Relaxed structures: Fm-3m ScAs(100) on Fm-3m Cu(100)

2 cells of ScAs(100) on 5 of Cu(100), with [010] along [01-3]; the film is strained by +3.2% and +3.2% in the plane and −1.1% along its normal. The learned potential PET-MAD placed the film on the substrate, for up to three pairs of terminations. DFT then relaxed up to 6 Å on each side of the interface, with the rest of the substrate held and the rest of the film rigid, and the same atoms of each slab alone.

The strained slab of Fm-3m ScAs(100) alone (10 As and 10 Sc atoms), relaxed in r2SCAN+rVV10:
20
Lattice="2.5239 5.0479 0 -5.0479 2.5239 0 0 0 24" pbc="T T F"
As 0.002 1.274 6.533
As -1.26 5.059 6.533
Sc -2.524 2.54 6.705
Sc 1.261 3.802 6.706
Sc 0 1.272 9.283
As -2.526 2.534 9.314
As 1.26 3.797 9.314
Sc -1.265 5.058 9.282
As -0.001 1.271 12
Sc -2.525 2.533 12
Sc 1.261 3.795 12
As -1.263 5.057 12
Sc 0.003 1.275 14.714
As -2.525 2.534 14.686
As 1.261 3.796 14.686
Sc -1.259 5.061 14.714
Sc -2.523 2.54 17.294
Sc 1.263 3.802 17.294
As 0.004 1.274 17.467
As -1.258 5.06 17.467
